Relaxed structures: amorphous Si94B6 oxynitride with 16% N

A learned potential made each cell by melting and quenching, and DFT then relaxed it at 0 K.

A cell of the glass, with its volume free (B2N10O54Si33), relaxed in r2SCAN+rVV10:
99
Lattice="11.3578 0 0 0 11.3578 0 0 0 11.3578" pbc="T T T"
O 10.765 6.425 0.067
Si 10.309 4.904 0.215
O 6.836 8.966 0.32
O 4.053 0.823 0.364
O 0.218 3.875 0.355
Si 0.333 7.742 0.422
O 7.394 5.56 0.568
O 9.37 2.009 0.831
Si 6.027 4.761 0.879
O 1.74 7.056 1.053
O 2.016 2.155 1.282
O 5.113 5.836 1.641
Si 3.264 1.225 1.701
Si 1.054 3.392 1.669
O 6.201 3.363 1.736
N 9.461 4.65 1.735
O 11.078 8.394 1.795
Si 7.428 8.857 1.813
Si 8.188 5.816 2.017
O 8.695 9.9 1.979
Si 9.646 2.957 2.13
N 8.487 7.506 2.213
O 1.802 4.695 2.306
Si 2.058 6.283 2.432
O 2.892 11.167 2.434
Si 9.711 8.709 2.521
O 4.133 2.098 2.715
N 11.244 2.773 2.761
O 6.165 9.161 2.772
Si 5.406 3 3.12
O 8.674 2.326 3.228
O 7.104 5.436 3.166
O 3.553 6.441 3.223
Si 5.414 5.829 3.274
O 1.446 7.139 3.742
O 4.904 4.375 3.845
Si 2.834 10.388 3.841
O 3.717 8.948 3.892
O 10.138 9.213 4.005
O 10.928 0.484 4.21
Si 0.197 2.006 4.244
O 5.609 7.126 4.249
Si 5.583 8.745 4.237
O 1.34 9.894 4.153
N 6.236 2.064 4.254
Si 7.871 1.654 4.417
Si 2.926 7.441 4.425
O 1.794 1.904 4.532
Si 11.189 10.275 4.584
O 7.94 0.055 4.684
O 3.392 11.279 5.05
O 10.95 2.839 5.509
N 6.025 9.543 5.552
Si 2.769 1.287 5.675
Si 5.625 2.09 5.847
O 8.441 2.32 5.793
Si 7.015 10.78 5.931
O 4.02 2.24 5.989
N 3.28 7.3 5.982
O 11.042 10.153 6.196
O 6.158 3.53 6.387
O 6.203 0.756 6.571
Si 9.815 2.483 6.597
O 1.938 0.964 7.011
O 5.61 6.04 7.099
N 8.301 10.399 7.068
Si 9.958 10.854 7.131
Si 4.075 6.71 7.228
O 10.219 1.063 7.298
Si 6.04 4.557 7.568
O 9.598 3.586 7.757
O 2.029 3.966 8.016
B 8.447 9.863 8.363
O 4.671 3.984 8.489
Si 1.85 0.748 8.61
O 9.911 10.014 8.625
N 3.45 6.429 8.705
N 7.094 4.021 8.849
Si 3.155 4.857 8.885
O 0.859 10.901 8.912
O 3.35 0.498 9.174
B 1.842 3.281 9.219
Si 8.757 3.549 9.152
O 1.255 2.077 9.35
O 7.625 9.416 9.298
O 8.74 2.014 9.694
Si 5.727 3.386 9.682
O 5.55 1.821 9.823
Si 11.147 10.197 9.927
Si 4.561 0.582 10.224
O 2.61 3.966 10.185
O 9.488 4.489 10.232
O 5.45 10.606 10.151
N 0.327 8.851 10.592
Si 6.929 10.134 10.582
O 10.385 0.064 10.72
Si 9.102 1.024 10.948
O 5.276 4.27 10.914
O 7.788 0.061 11.071

A cell of the glass, with its volume free (B2N10O54Si33), relaxed in r2SCAN+rVV10:
99
Lattice="10.9899 0 0 0 10.9899 0 0 0 10.9899" pbc="T T T"
B 6.993 5.698 0.104
N 1.595 0.402 0.208
O 5.993 4.77 0.156
Si 9.896 5.284 0.152
Si 0.233 10.377 0.181
O 8.233 2.331 0.394
Si 4.41 4.659 0.472
Si 10.022 7.971 0.47
O 4.003 0.555 0.584
O 4.164 3.091 0.641
N 8.282 5.362 0.723
B 2.848 10.841 0.676
O 9.897 0.089 0.782
O 1.363 2.992 0.846
O 0.314 8.904 0.82
O 2.954 9.595 1.267
Si 4.456 1.79 1.493
N 10.854 5.009 1.631
O 6.018 1.605 1.767
Si 7.514 2.147 1.843
O 4.087 5.459 1.849
O 9.733 7.398 1.954
Si 0.49 3.465 2.107
Si 9.829 0.786 2.227
O 10.361 2.306 2.251
Si 7.929 5.084 2.391
O 5.191 8.386 2.407
O 6.731 6.163 2.503
O 7.534 3.547 2.647
Si 3.712 9.068 2.596
O 8.287 0.965 2.658
Si 10.36 6.181 2.817
O 3.613 1.863 2.885
O 10.698 10.714 3.08
Si 6.083 7.369 3.34
O 2.64 8.082 3.317
O 1.277 3.415 3.507
Si 4.262 5.29 3.476
O 9.067 5.473 3.506
O 3.949 10.292 3.627
O 4.98 3.838 3.776
O 0.427 6.769 3.874
O 2.771 5.362 4.088
O 4.973 6.564 4.185
O 7.258 8.016 4.245
Si 4.171 2.473 4.289
Si 1.512 7.831 4.423
O 6.471 10.392 4.519
Si 10.558 10.475 4.659
Si 2.018 4.101 4.782
Si 4.927 10.654 4.852
O 9.069 9.899 5
O 4.924 1.255 5.056
N 0.682 9.236 5.107
Si 7.557 9.36 5.103
O 10.708 1.045 5.189
N 3.2 3.083 5.544
O 0.825 4.741 5.66
N 2.195 7.489 6.073
O 4.426 9.664 6.097
O 8.577 1.815 6.505
Si 10.204 1.649 6.626
N 4.444 5.332 6.639
Si 0.975 8.703 6.713
O 7.206 9.185 6.671
Si 4.544 3.702 6.825
O 6.108 3.023 6.854
Si 3.382 8.743 6.904
O 10.86 3.026 7.242
Si 0.477 4.581 7.232
Si 3.169 6.175 7.175
O 2.13 9.639 7.445
O 10.704 0.342 7.487
Si 7.267 2.05 7.481
O 10.35 5.688 7.683
N 10.631 8.429 7.711
O 6.557 0.578 7.756
O 3.789 7.572 7.932
N 1.972 5.076 7.994
Si 7.163 10.084 8.012
O 4.035 3.208 8.294
Si 10.209 10.044 8.313
O 8.665 10.306 8.549
Si 10.005 7.001 8.579
O 8.409 7.333 8.623
O 8.066 2.518 8.85
Si 2.837 4.002 9.047
O 6.545 9.167 9.208
O 1.887 2.744 9.424
O 0.028 10.008 9.648
Si 7.555 8.04 9.83
O 10.548 1.774 10.061
Si 9.134 2.628 10.072
O 9.86 4.094 10.054
O 3.415 4.992 10.224
N 10.389 6.728 10.295
O 6.67 6.892 10.52
Si 1.112 1.983 10.597
O 8.637 8.655 10.906

A cell of the glass, with its volume free (B2N10O52Si32), relaxed in r2SCAN+rVV10:
96
Lattice="10.7725 0 0 0 10.7725 0 0 0 10.7725" pbc="T T T"
O 5.191 6.652 0.214
O 9.515 4.191 0.331
O 1.16 4.998 0.294
O 0.544 7.633 0.343
N 0.346 10.505 0.488
Si 0.835 1.301 0.725
B 3.634 0.556 0.841
O 2.981 6.872 0.943
Si 8.106 4.438 0.962
Si 1.417 6.436 1.004
O 6.496 8.992 1.011
Si 6.117 5.665 1.053
N 2.506 1.268 1.403
N 7.743 6.075 1.499
O 4.743 0.109 1.556
O 0.03 2.242 1.847
O 7.802 3.375 2.125
Si 5.937 9.977 2.176
O 5.355 5.149 2.412
O 1.08 6.502 2.575
O 7.29 10.76 2.649
O 9.678 7.861 2.812
Si 8.453 6.774 2.878
Si 2.57 1.847 2.999
O 2.599 3.49 3.049
O 5.359 9.067 3.412
Si 10.676 2.407 3.481
O 9.136 5.473 3.595
Si 0.31 7.531 3.572
O 3.954 1.418 3.7
Si 7.706 3.166 3.717
O 7.392 7.499 3.834
O 1.211 1.464 3.878
Si 7.849 0.777 3.962
N 9.061 2.057 3.966
Si 5.581 5.022 4.031
O 1.115 8.878 4.009
N 6.625 1.943 4.249
N 0.313 3.957 4.218
Si 2.005 4.152 4.404
O 7.097 4.532 4.381
Si 6.007 8.002 4.475
O 2.585 5.642 4.607
Si 5.016 2.151 4.677
O 4.733 3.776 4.669
N 5.15 6.527 4.745
Si 10.135 5.217 4.843
O 0.091 6.679 4.96
O 8.228 10.439 5.062
O 3.165 8.088 5.44
Si 1.957 9.143 5.377
Si 3.606 6.547 5.468
O 2.611 10.604 5.562
O 2.366 3.352 5.774
O 6.309 8.83 5.863
O 4.756 1.397 6.088
O 9.505 4.866 6.291
Si 7.496 9.831 6.361
Si 3.527 0.56 6.7
O 0.969 8.872 6.655
O 3.657 6.048 6.982
O 8.63 9.019 7.175
O 7.014 0.263 7.321
Si 1.936 2.951 7.265
O 0.346 2.637 7.402
O 2.693 1.577 7.621
O 3.975 10.175 7.725
Si 9.238 5.099 7.873
O 0.368 0.23 8.084
O 9.133 6.678 8.124
Si 0.833 9.485 8.114
O 2.501 4.084 8.281
O 7.834 4.422 8.269
Si 3.706 5.168 8.313
O 5.164 4.512 8.493
Si 8.874 8.177 8.516
Si 10.596 1.656 8.616
Si 7.407 1.029 8.705
O 8.972 1.495 8.699
O 10.472 4.648 8.821
O 6.491 2.328 8.93
Si 6.535 3.938 9.132
O 10.351 8.793 9.06
N 2.023 9.14 9.299
Si 3.637 9.808 9.264
O 3.375 6.176 9.524
O 7.636 8.27 9.537
O 4.979 8.946 9.658
O 7.029 10.752 9.887
N 0.503 2.334 10.071
Si 6.5 9.244 10.193
O 3.595 0.303 10.262
Si 0.112 4.022 10.271
Si 0.739 9.126 10.543
B 3.855 6.574 10.722
N 6.689 4.411 10.756

A cell of the glass, with its volume free (B2N10O52Si32), relaxed in r2SCAN+rVV10:
96
Lattice="10.7785 0 0 0 10.7785 0 0 0 10.7785" pbc="T T T"
O 3.243 0.044 0.142
Si 9.234 9.439 0.249
Si 10.192 6.847 0.274
O 3.088 2.711 0.35
O 9.242 0.218 0.522
O 0.305 5.47 0.452
Si 3.699 9.326 0.546
Si 8.28 1.584 0.574
O 9.573 2.626 0.667
N 10.612 8.52 0.741
O 8.702 6.448 0.829
Si 3.849 4.055 0.877
O 1.059 1.112 1.035
Si 2.672 1.278 0.989
Si 7.414 7.412 0.997
O 7.973 8.921 1.128
O 2.473 8.524 1.237
O 5.028 9.323 1.478
Si 10.719 2.124 1.689
O 5.149 3.61 1.688
N 7.248 1.824 1.822
O 2.888 4.877 1.901
Si 1.037 8.734 1.977
O 0.853 3.326 2.191
N 6.547 7.159 2.446
O 3.387 1.103 2.458
Si 6.313 2.903 2.52
Si 5.789 8.764 2.777
O 0.512 7.511 2.911
O 10.014 1.491 3.009
Si 1.942 4.141 3.015
O 1.367 9.949 3.07
O 6.731 9.939 3.36
N 6.755 4.145 3.715
Si 6.683 5.923 3.709
O 9.299 9.769 3.775
Si 3.615 1.759 3.909
O 2.904 3.192 3.917
O 4.676 8.656 3.925
O 5.299 2.142 3.968
N 1.134 5.082 4.115
O 2.724 7.119 4.137
Si 9.735 0.518 4.244
Si 1.164 6.777 4.153
O 5.202 6.115 4.363
Si 7.83 9.903 4.528
O 7.981 6.366 4.64
Si 1.627 10.422 4.618
Si 4.191 7.331 4.671
Si 6.019 3.328 5.038
O 0.312 0.47 5.115
N 2.891 0.768 5.115
N 8.31 0.655 5.23
O 0.393 6.767 5.618
O 7.417 8.727 5.552
O 1.709 9.106 5.568
Si 0.865 5.172 5.79
O 4.761 3.896 5.933
Si 7.826 7.222 6.027
O 4.275 7.595 6.242
O 10.61 4.092 6.345
N 6.689 2.57 6.449
Si 7.986 1.446 6.724
O 2.191 5.28 6.724
O 6.634 6.353 6.73
Si 2.634 1.147 6.858
O 8.959 7.409 7.133
Si 5.17 2.967 7.25
Si 1.627 9.077 7.209
O 1.365 2.127 7.254
O 9.393 2.064 7.327
Si 5.315 7.04 7.348
O 4.029 1.809 7.386
Si 10.741 2.949 7.506
O 2.356 10.493 7.595
O 0.104 9.058 7.741
O 7.356 0.386 7.801
O 2.272 7.749 7.856
Si 2.696 6.194 7.986
O 5.911 8.36 8.052
N 4.368 5.989 8.261
Si 9.799 8.019 8.374
O 5.275 3.733 8.665
O 0.002 3.809 8.912
B 4.702 4.891 9.149
B 7.141 0.437 9.156
O 1.992 5.478 9.249
N 10.31 6.694 9.311
O 8.987 8.961 9.462
Si 0.436 5.236 9.586
Si 5.824 8.725 9.604
O 6.46 10.206 9.805
O 7.598 1.525 9.853
O 4.233 8.674 9.957
O 6.508 7.482 10.428
O 4.363 4.983 10.455

A cell of the glass, with its volume free (B2N10O54Si33), relaxed in r2SCAN+rVV10:
99
Lattice="11.4076 0 0 0 11.4076 0 0 0 11.4076" pbc="T T T"
Si 8.062 8.05 0.146
O 4.597 9.611 0.122
O 0.377 4.647 0.247
O 3.502 0.653 0.257
O 6.08 0.25 0.398
Si 10.639 3.545 0.494
Si 4.853 8.089 0.523
O 0.917 0.806 0.58
O 2.475 3.052 0.578
N 9.139 4.291 0.723
Si 1.875 4.561 0.846
N 6.497 7.576 0.824
Si 4.632 11.054 0.837
Si 2.324 1.48 1.021
O 4.963 4.978 1.349
Si 6.317 5.966 1.431
O 9.079 8.29 1.399
O 11.131 2.785 1.829
O 4.17 7.683 1.915
Si 8.865 4.733 2.437
O 2.054 4.869 2.409
O 4.444 10.94 2.427
O 7.307 5.322 2.482
O 2.525 1.298 2.622
Si 9.682 7.529 2.697
N 9.866 5.954 2.88
Si 10.48 2.465 3.251
N 8.951 3.237 3.294
Si 3.765 0.612 3.458
O 10.328 0.852 3.486
O 4.997 1.69 3.51
O 10.743 8.458 3.523
Si 4.247 7.79 3.566
Si 2.777 5.066 3.843
O 5.886 7.425 3.873
O 3.521 6.434 4.025
O 3.928 3.927 4.078
O 8.422 8.323 4.109
Si 5.252 3.083 4.226
N 3.612 9.107 4.2
O 0.062 3.016 4.386
Si 8.191 2.96 4.838
N 6.619 3.421 4.919
Si 7.011 7.864 4.931
Si 9.902 8.714 4.894
Si 9.973 0.504 5.043
O 1.675 4.942 5.003
N 3.311 0.273 5.067
O 8.654 1.412 5.329
Si 3.11 9.967 5.452
N 10.102 10.243 5.538
Si 0.968 3.611 5.567
O 6.532 9.181 5.728
O 9.047 3.93 5.813
O 1.489 9.839 5.813
O 11.331 0.824 5.949
O 2.163 2.625 5.974
O 7.582 6.758 5.996
O 10.059 7.605 6.065
Si 3.041 1.36 6.377
Si 0.209 10.646 6.356
O 4.078 9.733 6.808
O 6.135 0.034 6.933
O 0.085 3.987 6.865
Si 5.681 9.881 6.927
O 4.445 1.991 6.954
Si 8.905 6.878 6.972
Si 9.909 4.043 7.136
O 2.323 0.541 7.574
Si 5.716 1.365 7.741
O 9.482 5.536 7.671
O 6.934 2.44 7.911
O 0.333 10.688 7.983
O 9.567 2.756 8.105
O 8.522 7.875 8.187
B 1.228 0.271 8.344
O 6.257 9.221 8.312
O 8.614 10.585 8.455
Si 7.809 9.177 8.781
Si 8.198 2.565 8.945
O 5.337 0.964 9.291
O 1 1.004 9.453
O 8.118 4.055 9.639
Si 8.742 11.046 10.038
N 7.938 1.232 10.091
O 4.362 4.83 10.193
N 8.042 9.422 10.502
Si 6.276 1.272 10.584
O 10.237 11.25 10.613
Si 11.382 0.991 10.693
O 10.633 2.436 10.724
B 3.695 5.957 10.726
O 4.291 7.178 10.696
O 8.598 6.667 10.763
Si 8.335 5.06 10.868
O 5.796 2.729 11.172
Si 5.335 4.225 11.306
O 6.742 5.143 11.347
O 2.552 5.748 11.386
